Relaxed structures from a DFT study of a Si vacancy near the interface of SiO2 on 4H-SiC(11-20)

They can include metastable forms and reference structures, such as a clean host or a free molecule. Learned potentials proposed many of the starting structures, and made any amorphous part.

A periodic cell (C80H4O57Si105, charge -1, net moment 1 μB), relaxed in r2SCAN:
246
Lattice="10.6618 0 0 0 10.0772 0 0.455 0.5969 26.1351" pbc="T T T"
Si 2.693 0.081 0.633
C 2.806 2.022 0.6
C 8.129 2.073 0.559
C 6.503 9.5 0.582
Si 8.237 0.105 0.714
Si 4.604 5.18 0.738
O 10.347 6.897 0.74
C 4.604 7.07 0.685
Si 6.43 7.624 0.684
Si 1.014 2.559 0.78
Si 6.367 2.721 0.794
C 0.959 4.443 0.793
C 6.379 4.612 0.847
Si 9.994 5.304 0.813
Si 1.123 7.676 0.775
C 0.998 9.46 0.769
Si 5.464 0.132 2.143
Si 9.027 2.695 2.14
Si 3.69 2.641 2.178
C 3.693 4.534 2.244
Si 3.701 7.704 2.241
C 3.684 9.601 2.189
Si 0.113 10.105 2.22
C 0.092 1.962 2.262
C 5.463 2.025 2.257
C 9.048 4.598 2.265
Si 1.917 5.155 2.273
Si 7.305 5.255 2.33
C 1.954 7.03 2.304
C 7.417 7.18 2.299
C 8.986 9.422 2.317
C 8.77 7.899 2.664
Si 2.789 0.146 3.738
C 2.78 2.048 3.741
C 8.129 2.064 3.722
C 9.766 7.195 3.678
Si 0.975 7.721 3.749
C 6.337 9.614 3.742
Si 8.116 0.158 3.773
Si 0.987 2.654 3.777
Si 6.35 2.674 3.778
C 0.993 4.562 3.806
C 6.358 4.574 3.816
Si 4.577 5.189 3.778
Si 9.88 5.246 3.777
C 4.595 7.086 3.775
Si 6.364 7.738 3.784
C 1.018 9.593 3.802
Si 0.121 0.156 5.316
Si 5.445 0.163 5.286
C 0.116 2.051 5.33
C 5.45 2.059 5.318
Si 3.668 2.676 5.286
Si 9.008 2.689 5.284
C 3.674 4.566 5.317
C 9.009 4.587 5.324
Si 1.892 5.193 5.321
Si 7.23 5.208 5.342
C 1.864 7.086 5.31
C 7.225 7.103 5.333
Si 3.662 7.714 5.29
Si 8.987 7.746 5.312
C 3.671 9.604 5.299
C 8.996 9.627 5.33
Si 2.783 0.16 6.836
Si 8.111 0.175 6.849
C 2.783 2.056 6.838
C 8.112 2.07 6.842
C 4.551 7.096 6.841
C 9.894 7.102 6.849
Si 6.331 7.727 6.848
C 6.333 9.616 6.843
Si 1.005 2.681 6.858
Si 6.334 2.685 6.854
C 1.01 4.569 6.871
C 6.337 4.573 6.874
Si 4.56 5.201 6.85
Si 9.897 5.207 6.854
Si 1.006 7.722 6.851
C 1.006 9.61 6.866
C 5.445 2.061 8.401
C 10.775 2.062 8.411
Si 3.667 2.681 8.376
Si 9 2.689 8.384
C 3.675 4.57 8.396
C 9.008 4.578 8.395
Si 1.901 5.203 8.399
Si 7.231 5.207 8.397
C 1.9 7.099 8.395
C 7.229 7.102 8.388
Si 3.675 7.721 8.375
Si 9.007 7.728 8.383
C 3.67 9.61 8.386
C 8.998 9.617 8.393
Si 5.445 10.243 8.382
Si 10.777 10.244 8.396
C 2.775 2.056 9.913
C 8.108 2.064 9.93
Si 6.331 2.685 9.941
C 1.017 4.575 9.948
C 6.347 4.574 9.942
Si 4.571 5.201 9.928
Si 9.904 5.208 9.922
C 4.575 7.095 9.907
C 9.907 7.103 9.924
Si 1.018 7.727 9.93
Si 6.351 7.726 9.919
C 1 9.619 9.943
C 6.332 9.616 9.928
Si 2.778 10.239 9.921
Si 8.11 10.245 9.924
Si 1.001 2.687 9.951
Si 3.656 2.678 11.441
Si 3.692 7.711 11.435
C 5.433 2.065 11.491
C 10.762 2.079 11.52
Si 8.992 2.691 11.464
C 3.685 4.561 11.47
C 9.024 4.579 11.461
Si 1.919 5.208 11.481
Si 7.245 5.207 11.468
C 1.917 7.103 11.466
C 7.267 7.104 11.451
Si 9.039 7.735 11.462
C 3.666 9.602 11.466
C 8.995 9.621 11.465
Si 5.431 10.25 11.463
Si 10.772 10.256 11.482
C 2.726 2.035 12.928
C 4.638 7.036 12.912
C 8.072 2.047 12.999
Si 6.32 2.688 13.045
C 6.369 4.571 13.027
Si 4.587 5.159 13.013
Si 9.942 5.231 12.974
C 9.945 7.114 13.01
Si 1.065 7.743 13.019
Si 6.374 7.739 12.963
C 0.989 9.619 13.021
C 6.295 9.63 12.999
Si 2.756 10.232 12.999
Si 8.074 10.227 12.996
Si 1.008 2.725 13.07
C 1.073 4.622 13.059
Si 8.962 2.732 14.443
Si 3.853 7.68 14.415
Si 3.558 2.595 14.452
C 9.03 4.612 14.483
Si 7.281 5.302 14.5
C 2.067 7.208 14.547
C 7.255 7.162 14.511
Si 9.014 7.702 14.535
C 3.714 9.522 14.493
C 8.979 9.558 14.478
Si 10.688 10.217 14.521
C 5.346 2.039 14.578
C 10.706 2.036 14.593
C 3.717 4.499 14.604
Si 1.983 5.327 14.611
Si 5.441 10.221 14.592
H 8.489 9.933 15.384
H 2.859 2.083 15.646
O 0.952 5.052 15.84
O 4.76 7.265 15.752
O 3.053 9.481 15.82
O 6.194 9.468 15.85
O 5.46 2.692 15.893
O 6.438 5.002 15.866
Si 10.005 5.31 15.924
O 9.696 6.922 15.86
O 0.552 9.47 15.875
O 8.427 2.341 15.961
O 0.316 2.429 16.004
Si 4.987 4.287 16.002
Si 6.299 7.821 15.993
Si 1.776 8.41 15.976
Si 9.656 2.799 16.948
O 9.583 4.42 17.226
O 4.382 4.639 17.442
O 6.968 7.492 17.44
O 1.656 7.621 17.369
O 9.633 2.045 18.337
Si 7.216 8.13 18.933
Si 4.593 4.35 19.011
Si 1.748 7.863 18.964
O 8.643 8.91 18.971
O 3.322 8.146 19.198
O 5.904 9.053 19.156
O 3.996 2.914 19.344
O 6.16 4.357 19.381
O 0.648 8.987 19.353
O 3.845 10.521 19.625
Si 9.321 2.137 19.921
O 3.818 5.453 19.873
O 1.444 6.555 19.872
Si 4.456 9.073 19.866
Si 9.853 9.244 20.029
O 1.742 1.994 20.23
O 7.776 2.476 20.194
O 7.283 7.093 20.162
Si 3.339 1.793 20.271
O 9.704 0.699 20.497
O 10.211 3.267 20.649
Si 6.896 3.729 20.687
Si 2.53 5.771 20.795
Si 1.026 3.031 21.25
O 1.824 4.43 21.318
O 7.786 4.88 21.363
O 9.745 8.413 21.39
O 4.623 8.677 21.418
Si 7.264 6.382 21.624
O 3.731 1.817 21.833
O 5.809 3.286 21.774
O 3.085 6.633 22.05
O 5.733 6.404 22.166
Si 4.478 7.399 22.405
Si 5.027 2.223 22.694
O 1.021 2.389 22.727
O 8.21 7.004 22.773
Si 9.087 8.37 22.88
O 5.942 0.938 22.963
O 8.033 9.583 23.123
Si 7.232 0.664 23.907
O 8.103 2.038 23.922
O 4.504 7.916 23.924
O 10.234 8.41 23.996
O 4.575 2.882 24.079
Si 0.882 3.137 24.149
O 10.064 3.787 24.079
O 2.263 4.001 24.333
O 7.645 4.558 24.485
Si 10.838 9.887 24.652
Si 8.68 3.282 24.785
Si 3.649 3.63 25.159
Si 4.014 8.351 25.395
O 6.538 10.443 25.361
Si 7.82 5.806 25.538
O 7.467 7.412 25.471
O 3.892 9.98 25.509
O 9.434 10.223 25.533
O 0.779 2.429 25.604
O 4.344 5.055 25.567
O 2.509 7.755 25.641
O 9.428 5.72 25.719
H 6.052 2.91 25.754
H 1.926 5.439 26.049

A periodic cell (C80H4O57Si105, charge -2), relaxed in r2SCAN:
246
Lattice="10.6618 0 0 0 10.0772 0 0.455 0.5969 26.1351" pbc="T T T"
Si 2.684 0.07 0.629
C 2.797 2.016 0.597
C 8.123 2.07 0.555
C 6.504 9.489 0.581
Si 8.241 0.096 0.72
Si 4.599 5.173 0.737
C 4.6 7.062 0.68
Si 6.434 7.607 0.685
C 0.983 9.45 0.745
Si 1.005 2.559 0.786
Si 6.36 2.711 0.791
C 0.949 4.442 0.792
C 6.37 4.597 0.842
Si 9.979 5.305 0.827
O 10.332 6.897 0.752
Si 1.114 7.664 0.778
Si 5.457 0.124 2.141
Si 3.688 2.635 2.178
Si 9.015 2.685 2.151
C 3.688 4.527 2.242
Si 3.705 7.693 2.247
C 3.674 9.592 2.179
Si 0.093 10.097 2.208
C 0.088 1.957 2.26
C 5.457 2.018 2.251
C 9.039 4.588 2.269
Si 1.912 5.151 2.272
Si 7.295 5.254 2.326
C 1.955 7.025 2.299
C 7.389 7.151 2.273
C 8.982 9.448 2.303
C 8.638 7.975 2.883
Si 2.781 0.133 3.731
C 2.776 2.036 3.737
C 8.118 2.048 3.726
C 9.796 7.161 3.688
Si 0.963 7.702 3.744
C 6.313 9.619 3.734
Si 8.111 0.099 3.76
Si 0.984 2.645 3.773
Si 6.351 2.663 3.774
C 0.993 4.546 3.803
C 6.35 4.561 3.812
Si 4.577 5.194 3.775
Si 9.881 5.245 3.776
C 4.602 7.087 3.776
Si 6.426 7.748 3.764
C 1.01 9.581 3.789
Si 8.951 7.76 5.227
Si 0.111 0.147 5.306
Si 5.436 0.153 5.272
C 0.112 2.043 5.324
C 5.442 2.049 5.316
Si 3.665 2.668 5.279
Si 8.997 2.679 5.271
C 3.668 4.557 5.314
C 9.004 4.574 5.322
Si 1.887 5.187 5.314
Si 7.224 5.198 5.335
C 1.861 7.077 5.308
C 7.21 7.078 5.338
Si 3.66 7.703 5.277
C 3.662 9.595 5.296
C 8.997 9.633 5.335
Si 8.107 0.165 6.838
C 2.775 2.047 6.834
C 8.104 2.061 6.84
Si 0.996 2.675 6.847
Si 6.327 2.674 6.846
Si 4.555 5.192 6.841
Si 9.886 5.214 6.841
C 4.545 7.086 6.839
C 9.875 7.102 6.836
Si 0.984 7.711 6.836
Si 6.326 7.713 6.835
C 6.326 9.605 6.837
Si 2.774 10.226 6.825
C 1.001 4.562 6.867
C 6.329 4.558 6.872
C 1 9.601 6.86
C 5.437 2.049 8.398
C 10.767 2.054 8.406
Si 3.659 2.672 8.365
Si 8.992 2.683 8.372
C 3.667 4.56 8.392
C 9.001 4.57 8.39
Si 1.892 5.197 8.387
Si 7.224 5.198 8.386
C 1.891 7.091 8.389
C 7.222 7.093 8.385
Si 3.665 7.711 8.362
Si 9.002 7.717 8.362
C 3.663 9.6 8.381
C 8.99 9.608 8.39
Si 5.438 10.231 8.369
Si 10.768 10.234 8.382
C 2.767 2.046 9.908
C 8.1 2.055 9.926
Si 0.993 2.679 9.94
Si 6.324 2.676 9.93
C 1.009 4.567 9.943
C 6.34 4.565 9.938
Si 4.563 5.192 9.917
Si 9.895 5.201 9.91
C 4.568 7.087 9.902
C 9.898 7.095 9.92
Si 1.009 7.718 9.917
Si 6.345 7.717 9.908
C 0.992 9.61 9.937
C 6.325 9.607 9.924
Si 2.771 10.23 9.91
Si 8.104 10.235 9.913
Si 3.648 2.669 11.431
C 7.261 7.095 11.447
Si 3.685 7.702 11.425
C 5.425 2.056 11.486
C 10.755 2.071 11.515
Si 8.984 2.682 11.454
C 3.678 4.552 11.466
C 9.017 4.57 11.456
Si 1.911 5.2 11.47
Si 7.239 5.198 11.458
C 1.91 7.094 11.461
Si 9.032 7.726 11.451
C 3.659 9.593 11.46
C 8.988 9.613 11.461
Si 5.425 10.241 11.452
Si 10.765 10.247 11.471
C 2.719 2.026 12.922
C 4.632 7.027 12.908
C 8.065 2.038 12.994
Si 6.312 2.679 13.036
C 6.362 4.562 13.022
Si 4.581 5.15 13.003
Si 9.935 5.223 12.964
C 9.939 7.105 13.005
Si 1.059 7.734 13.009
Si 6.368 7.73 12.953
C 0.983 9.611 13.015
C 6.288 9.621 12.993
Si 2.75 10.222 12.99
Si 8.068 10.218 12.986
Si 1 2.716 13.06
C 1.066 4.614 13.054
Si 3.551 2.587 14.443
Si 8.955 2.724 14.433
Si 3.848 7.671 14.408
C 9.023 4.604 14.476
Si 7.274 5.294 14.491
C 2.062 7.199 14.542
C 7.249 7.154 14.506
Si 9.008 7.694 14.526
C 3.708 9.513 14.485
C 8.972 9.549 14.472
Si 10.681 10.208 14.512
C 5.339 2.031 14.57
C 10.698 2.027 14.586
C 3.711 4.49 14.599
Si 1.976 5.318 14.602
Si 5.436 10.212 14.582
H 8.483 9.925 15.379
H 2.856 2.077 15.641
O 4.755 7.26 15.749
O 0.945 5.045 15.834
O 3.046 9.475 15.814
O 6.188 9.463 15.844
O 5.457 2.684 15.887
O 6.433 4.995 15.861
Si 9.999 5.303 15.914
O 9.688 6.914 15.855
O 0.546 9.462 15.869
O 8.419 2.335 15.953
O 0.308 2.42 15.999
Si 4.983 4.278 15.993
Si 6.295 7.815 15.986
Si 1.77 8.403 15.966
Si 9.647 2.793 16.939
O 9.577 4.414 17.218
O 4.385 4.628 17.437
O 6.968 7.492 17.435
O 1.653 7.617 17.362
O 9.618 2.04 18.33
Si 7.221 8.124 18.931
Si 4.599 4.348 19.008
Si 1.752 7.865 18.956
O 8.648 8.906 18.973
O 3.324 8.155 19.184
O 5.91 9.048 19.157
O 3.988 2.92 19.35
O 0.651 8.988 19.345
O 6.165 4.346 19.378
O 3.86 0.448 19.613
Si 9.322 2.138 19.917
O 3.829 5.464 19.857
O 1.452 6.557 19.865
Si 4.459 9.074 19.863
Si 9.859 9.243 20.033
O 1.745 1.98 20.23
O 7.779 2.474 20.202
O 7.291 7.082 20.154
Si 3.344 1.788 20.274
O 9.71 0.701 20.489
O 10.221 3.27 20.628
Si 6.895 3.726 20.694
Si 2.541 5.769 20.785
Si 1.03 3.027 21.243
O 1.84 4.422 21.291
O 7.785 4.879 21.363
O 9.765 8.417 21.394
O 4.616 8.676 21.414
Si 7.274 6.386 21.626
O 3.739 1.802 21.832
O 5.801 3.284 21.771
O 3.093 6.626 22.042
O 5.742 6.415 22.16
Si 4.48 7.4 22.409
Si 5.031 2.214 22.701
O 1.019 2.396 22.718
O 8.229 7.008 22.76
Si 9.106 8.376 22.892
O 5.955 0.935 22.958
O 8.042 9.585 23.108
Si 7.246 0.661 23.911
O 8.1 2.045 23.913
O 4.494 7.914 23.922
O 10.25 8.414 24.006
O 4.567 2.875 24.076
O 10.059 3.782 24.073
Si 0.876 3.132 24.151
O 2.26 3.993 24.325
O 7.646 4.558 24.478
Si 10.852 9.907 24.677
Si 8.677 3.281 24.794
Si 3.642 3.623 25.164
O 7.448 7.402 25.446
Si 4.008 8.342 25.403
O 6.543 10.43 25.352
Si 7.812 5.801 25.541
O 3.887 9.974 25.501
O 9.42 10.239 25.51
O 0.772 2.43 25.605
O 4.337 5.049 25.562
O 2.499 7.748 25.635
H 6.048 2.895 25.75
O 9.421 5.718 25.722
H 1.913 5.44 26.048

A periodic cell (C80H4O57Si105, charge +2), relaxed in HSE06:
246
Lattice="10.6618 0 0 0 10.0772 0 0.455 0.5969 26.1351" pbc="T T T"
O 10.344 7.048 0.502
Si 2.663 0.086 0.565
C 2.763 2.008 0.579
C 8.091 2.067 0.58
C 0.882 9.342 0.627
C 6.406 9.513 0.597
Si 0.969 2.538 0.723
Si 4.571 5.163 0.737
C 4.579 7.062 0.697
Si 6.38 7.638 0.699
Si 8.092 0.14 0.82
Si 6.325 2.73 0.793
C 0.919 4.469 0.756
Si 9.946 5.296 0.757
Si 1.274 7.574 0.824
C 6.355 4.626 0.852
Si 5.382 0.135 2.138
Si 8.996 2.683 2.136
C 0.058 1.93 2.215
C 5.417 2.019 2.246
Si 3.646 2.623 2.174
C 3.658 4.515 2.234
C 9.028 4.607 2.227
Si 3.692 7.691 2.25
C 3.585 9.585 2.154
Si 0.054 10.084 2.222
Si 1.887 5.101 2.284
Si 7.274 5.238 2.344
C 7.447 7.187 2.297
C 8.935 9.358 2.341
C 1.932 6.981 2.353
C 8.742 7.875 2.656
C 9.712 7.195 3.6
Si 2.75 0.146 3.738
C 2.74 2.039 3.725
C 8.099 2.052 3.7
C 6.28 9.607 3.723
Si 8.048 0.161 3.822
Si 0.95 2.63 3.769
Si 6.306 2.66 3.777
C 0.949 4.547 3.79
C 6.331 4.564 3.806
Si 4.544 5.166 3.78
Si 9.836 5.217 3.776
C 4.576 7.071 3.759
Si 0.945 7.72 3.778
Si 6.317 7.742 3.827
C 0.981 9.579 3.754
Si 5.398 0.162 5.3
Si 10.746 0.152 5.315
C 10.743 2.038 5.307
C 5.417 2.052 5.304
Si 3.634 2.668 5.289
Si 8.976 2.676 5.291
C 3.641 4.559 5.302
C 8.973 4.577 5.302
Si 1.86 5.176 5.325
C 1.832 7.074 5.295
C 7.193 7.092 5.324
Si 3.634 7.707 5.299
Si 8.931 7.748 5.349
C 3.631 9.595 5.276
C 8.957 9.616 5.32
Si 7.193 5.19 5.353
C 2.752 2.047 6.821
C 8.081 2.063 6.824
C 4.52 7.087 6.824
C 9.871 7.088 6.813
C 0.974 9.6 6.836
C 6.3 9.607 6.825
Si 2.751 10.232 6.839
Si 8.074 0.172 6.867
Si 0.977 2.669 6.86
Si 6.301 2.677 6.859
C 0.98 4.558 6.852
C 6.305 4.565 6.862
Si 4.528 5.191 6.856
Si 9.871 5.19 6.852
Si 0.984 7.714 6.857
Si 6.293 7.72 6.865
C 5.418 2.053 8.385
C 10.749 2.054 8.391
Si 3.64 2.674 8.377
Si 8.975 2.682 8.385
C 3.648 4.562 8.381
C 8.982 4.571 8.373
Si 1.875 5.193 8.4
Si 7.205 5.198 8.4
C 1.873 7.09 8.376
C 7.205 7.094 8.371
Si 3.647 7.714 8.379
Si 8.977 7.722 8.383
C 3.641 9.602 8.365
C 8.973 9.608 8.374
Si 5.414 10.238 8.386
Si 10.75 10.238 8.394
C 2.751 2.048 9.895
C 8.084 2.057 9.91
Si 0.979 2.68 9.95
Si 6.308 2.679 9.938
C 0.994 4.567 9.93
C 6.325 4.567 9.925
Si 4.549 5.195 9.928
Si 9.883 5.2 9.916
C 4.554 7.088 9.889
C 9.886 7.095 9.896
Si 0.996 7.721 9.928
Si 6.327 7.72 9.921
C 0.977 9.611 9.919
C 6.309 9.609 9.909
Si 2.754 10.234 9.92
Si 8.085 10.24 9.924
Si 3.637 2.673 11.435
C 9.004 4.573 11.44
C 1.899 7.096 11.447
C 7.25 7.098 11.434
Si 3.674 7.706 11.433
C 3.647 9.595 11.446
C 8.977 9.615 11.443
C 5.412 2.06 11.471
C 10.742 2.073 11.501
Si 8.972 2.685 11.456
C 3.666 4.555 11.455
Si 1.901 5.202 11.475
Si 7.227 5.201 11.463
Si 9.02 7.729 11.452
Si 5.41 10.245 11.456
Si 10.752 10.251 11.474
C 2.708 2.03 12.908
C 4.625 7.031 12.898
C 8.055 2.042 12.976
Si 6.302 2.683 13.031
C 1.058 4.617 13.041
C 6.353 4.566 13.009
Si 4.573 5.154 13.007
Si 9.929 5.227 12.958
C 9.934 7.109 12.983
Si 1.054 7.739 13.011
Si 6.359 7.736 12.957
C 0.975 9.614 12.999
C 6.278 9.625 12.979
Si 2.741 10.227 12.99
Si 8.056 10.222 12.981
Si 0.991 2.718 13.059
Si 3.545 2.592 14.435
Si 8.951 2.728 14.422
Si 3.851 7.68 14.411
C 9.017 4.608 14.458
Si 7.271 5.303 14.484
C 2.062 7.206 14.534
C 7.245 7.163 14.498
Si 9.004 7.698 14.513
C 3.696 9.522 14.484
C 8.966 9.554 14.454
Si 10.673 10.213 14.506
C 5.334 2.04 14.557
C 10.694 2.033 14.58
C 3.706 4.496 14.592
Si 1.974 5.326 14.598
Si 5.425 10.222 14.576
H 8.472 9.928 15.358
H 2.849 2.077 15.629
O 4.766 7.279 15.745
O 5.459 2.688 15.85
O 6.427 5.006 15.845
O 0.94 5.054 15.818
O 9.69 6.92 15.828
O 3.038 9.485 15.788
O 6.192 9.479 15.826
O 8.419 2.341 15.937
Si 9.997 5.312 15.898
O 0.539 9.457 15.852
O 0.3 2.437 15.964
Si 4.989 4.276 15.985
Si 6.304 7.838 15.991
Si 1.77 8.413 15.965
Si 9.647 2.811 16.913
O 9.571 4.427 17.197
O 4.424 4.599 17.449
O 1.686 7.646 17.375
O 7 7.556 17.448
O 9.629 2.068 18.311
Si 7.282 8.169 18.943
Si 4.652 4.295 19.005
Si 1.823 7.851 18.967
O 8.731 8.912 19.033
O 3.418 8.052 19.194
O 5.969 9.09 19.202
O 4.213 2.792 19.317
O 6.197 4.438 19.446
O 0.751 8.999 19.391
O 3.759 10.437 19.649
Si 9.35 2.176 19.888
O 3.768 5.29 19.888
O 1.491 6.569 19.91
Si 4.496 9.046 19.855
Si 9.961 9.294 20.04
Si 3.41 1.778 20.241
O 1.837 2.111 20.221
O 7.818 2.522 20.221
O 7.375 7.146 20.198
O 9.771 0.751 20.477
O 10.251 3.296 20.623
Si 6.958 3.785 20.715
Si 2.549 5.745 20.82
Si 1.047 3.067 21.246
O 7.871 4.919 21.407
O 4.674 8.673 21.421
O 1.777 4.485 21.46
O 9.938 8.565 21.492
Si 7.401 6.437 21.645
O 3.81 1.816 21.809
O 5.905 3.331 21.846
O 3.205 6.583 22.053
O 5.893 6.478 22.251
Si 4.568 7.391 22.381
Si 5.084 2.238 22.671
O 0.976 2.361 22.728
O 8.403 7.052 22.792
Si 9.23 8.442 22.917
O 6.006 0.95 22.967
O 8.14 9.572 23.287
Si 7.253 0.666 23.929
O 4.544 7.91 23.919
O 8.177 1.997 23.992
O 4.572 2.842 24.079
Si 0.874 3.14 24.121
O 10.428 8.52 24.095
O 10.075 3.831 24.166
O 2.244 3.999 24.355
O 7.637 4.541 24.52
Si 8.684 3.282 24.803
Si 3.647 3.612 25.124
Si 4.057 8.334 25.361
O 6.517 10.471 25.384
O 0.788 2.341 25.548
Si 7.768 5.819 25.528
O 7.439 7.436 25.503
Si 10.637 9.194 25.544
O 3.843 9.957 25.473
O 4.328 5.032 25.573
O 2.557 7.7 25.646
H 6.03 2.935 25.737
O 9.387 5.828 25.676
O 9.355 10.111 25.724
H 1.916 5.427 26.014

A periodic cell (C80H4O57Si105, charge +1, net moment 1 μB), relaxed in HSE06:
246
Lattice="10.6618 0 0 0 10.0772 0 0.455 0.5969 26.1351" pbc="T T T"
O 10.361 7.043 0.468
Si 2.661 0.081 0.57
C 2.762 2.007 0.581
C 8.096 2.068 0.58
C 0.885 9.34 0.624
C 6.42 9.504 0.601
Si 0.968 2.544 0.734
Si 4.572 5.16 0.742
C 4.583 7.057 0.699
Si 6.393 7.62 0.712
Si 8.115 0.135 0.828
Si 6.326 2.721 0.795
C 0.915 4.472 0.758
C 6.349 4.609 0.85
Si 9.94 5.305 0.767
Si 1.282 7.575 0.822
Si 5.391 0.127 2.142
Si 8.995 2.693 2.146
C 0.06 1.938 2.221
C 5.419 2.015 2.248
Si 3.65 2.62 2.179
C 3.657 4.512 2.236
C 9.027 4.619 2.235
C 3.587 9.582 2.154
Si 0.039 10.088 2.217
Si 1.887 5.101 2.288
Si 7.266 5.254 2.337
C 1.935 6.978 2.349
C 7.392 7.176 2.3
Si 3.693 7.685 2.255
C 8.932 9.411 2.348
C 8.741 7.88 2.652
Si 2.745 0.138 3.736
C 2.742 2.033 3.727
C 8.096 2.065 3.71
C 9.732 7.186 3.659
C 0.978 9.573 3.749
C 6.282 9.607 3.725
Si 8.063 0.159 3.802
Si 0.954 2.63 3.771
Si 6.31 2.665 3.779
C 0.954 4.538 3.794
C 6.327 4.565 3.805
Si 4.545 5.172 3.783
Si 9.848 5.238 3.781
C 4.565 7.074 3.771
Si 0.929 7.703 3.777
Si 6.331 7.73 3.795
Si 10.74 0.146 5.306
Si 5.403 0.156 5.289
C 5.416 2.05 5.306
C 10.743 2.036 5.308
Si 3.636 2.664 5.287
Si 8.974 2.682 5.288
C 3.641 4.555 5.305
C 8.977 4.578 5.306
Si 1.861 5.175 5.324
Si 7.197 5.198 5.345
C 1.83 7.071 5.3
C 7.194 7.093 5.322
Si 3.629 7.703 5.296
Si 8.952 7.734 5.32
C 3.63 9.593 5.277
C 8.956 9.616 5.324
C 2.751 2.045 6.823
C 8.081 2.062 6.827
C 4.522 7.086 6.827
C 9.865 7.091 6.832
Si 6.3 7.718 6.85
C 0.973 9.598 6.836
C 6.299 9.607 6.826
Si 2.749 10.229 6.832
Si 8.076 0.167 6.856
Si 0.975 2.668 6.854
Si 6.303 2.676 6.853
C 0.979 4.556 6.856
C 6.307 4.564 6.861
Si 4.531 5.191 6.851
Si 9.868 5.197 6.851
Si 0.976 7.71 6.854
C 5.417 2.052 8.386
C 10.748 2.053 8.392
Si 3.64 2.672 8.371
Si 8.973 2.681 8.379
C 3.649 4.561 8.382
C 8.981 4.569 8.377
Si 1.875 5.193 8.395
Si 7.205 5.199 8.393
C 1.874 7.089 8.379
C 7.203 7.093 8.373
Si 3.648 7.712 8.373
Si 8.978 7.719 8.379
C 3.64 9.601 8.366
C 8.97 9.608 8.377
Si 5.415 10.236 8.377
Si 10.748 10.236 8.386
C 2.75 2.047 9.896
C 8.083 2.056 9.912
Si 0.977 2.679 9.943
Si 6.307 2.678 9.932
C 0.993 4.567 9.931
C 6.324 4.567 9.926
Si 4.548 5.194 9.922
Si 9.881 5.2 9.912
C 4.553 7.088 9.891
C 9.885 7.095 9.903
Si 0.994 7.719 9.923
Si 6.327 7.719 9.914
C 0.976 9.611 9.92
C 6.308 9.608 9.91
Si 2.753 10.232 9.913
Si 8.085 10.238 9.917
Si 3.635 2.672 11.43
C 9.003 4.572 11.441
C 1.899 7.096 11.448
C 7.249 7.098 11.435
Si 3.673 7.705 11.428
Si 9.02 7.728 11.45
C 3.646 9.595 11.446
C 8.976 9.614 11.444
C 5.411 2.059 11.471
C 10.741 2.072 11.501
Si 8.971 2.684 11.452
C 3.665 4.555 11.455
Si 1.9 5.202 11.47
Si 7.226 5.201 11.457
Si 5.409 10.244 11.45
Si 10.751 10.25 11.469
C 2.707 2.029 12.908
C 4.624 7.03 12.898
C 8.053 2.041 12.977
Si 6.301 2.682 13.027
C 1.057 4.616 13.041
C 6.352 4.566 13.009
Si 4.572 5.154 13.002
Si 9.927 5.226 12.955
C 9.933 7.108 12.986
Si 1.053 7.738 13.007
Si 6.358 7.735 12.952
C 0.974 9.614 12.999
C 6.277 9.625 12.978
Si 2.741 10.226 12.985
Si 8.056 10.221 12.978
Si 0.989 2.717 13.055
Si 3.544 2.592 14.43
Si 8.95 2.728 14.42
Si 3.851 7.68 14.408
C 9.016 4.608 14.458
Si 7.269 5.302 14.481
C 2.061 7.206 14.533
C 7.244 7.163 14.497
Si 9.003 7.698 14.511
C 3.695 9.522 14.481
C 8.965 9.554 14.454
Si 10.673 10.212 14.502
C 5.332 2.04 14.554
C 10.693 2.033 14.579
C 3.705 4.495 14.591
Si 1.972 5.325 14.593
Si 5.424 10.222 14.571
H 8.471 9.928 15.358
H 2.851 2.079 15.628
O 4.765 7.281 15.745
O 5.461 2.688 15.848
O 6.426 5.007 15.845
O 0.939 5.056 15.816
O 9.686 6.921 15.83
O 3.037 9.486 15.787
O 6.19 9.48 15.824
O 8.42 2.342 15.938
Si 9.995 5.313 15.894
O 0.538 9.457 15.851
O 0.301 2.438 15.964
Si 4.988 4.275 15.981
Si 6.304 7.84 15.987
Si 1.769 8.413 15.961
Si 9.649 2.813 16.912
O 9.573 4.429 17.196
O 4.424 4.596 17.447
O 1.686 7.647 17.372
O 7 7.559 17.445
O 9.632 2.074 18.311
Si 7.283 8.169 18.941
Si 4.653 4.296 19.004
Si 1.824 7.854 18.964
O 8.732 8.913 19.033
O 3.419 8.059 19.189
O 5.971 9.092 19.2
O 4.201 2.798 19.319
O 6.199 4.428 19.44
O 0.751 9 19.385
O 3.765 10.442 19.645
Si 9.355 2.179 19.89
O 3.776 5.3 19.882
O 1.496 6.57 19.906
Si 4.498 9.049 19.855
Si 9.962 9.293 20.043
Si 3.412 1.777 20.249
O 1.837 2.102 20.231
O 7.823 2.523 20.221
O 7.373 7.141 20.189
O 9.775 0.752 20.472
O 10.258 3.297 20.622
Si 6.957 3.784 20.717
Si 2.556 5.748 20.819
Si 1.051 3.065 21.256
O 1.787 4.483 21.449
O 7.869 4.921 21.399
O 4.673 8.675 21.419
O 9.945 8.565 21.489
Si 7.401 6.44 21.643
O 3.819 1.808 21.811
O 5.899 3.33 21.839
O 3.208 6.588 22.049
O 5.892 6.481 22.241
Si 4.57 7.397 22.389
Si 5.09 2.237 22.682
O 0.98 2.364 22.733
O 8.407 7.056 22.776
Si 9.236 8.447 22.921
O 6.017 0.955 22.971
O 8.142 9.579 23.263
Si 7.265 0.666 23.939
O 4.548 7.917 23.919
O 8.183 2.001 23.991
O 4.568 2.848 24.077
Si 0.873 3.143 24.134
O 10.429 8.517 24.089
O 10.075 3.83 24.16
O 2.247 3.998 24.35
O 7.641 4.541 24.514
Si 8.686 3.283 24.817
Si 3.645 3.612 25.135
Si 4.067 8.335 25.372
O 6.53 10.457 25.382
Si 7.762 5.813 25.535
O 7.426 7.425 25.486
O 3.852 9.959 25.474
O 0.787 2.346 25.555
O 4.325 5.032 25.573
O 2.567 7.702 25.639
Si 10.632 9.178 25.555
H 6.032 2.914 25.74
O 9.383 5.821 25.683
O 9.348 10.099 25.705
H 1.914 5.435 26.02
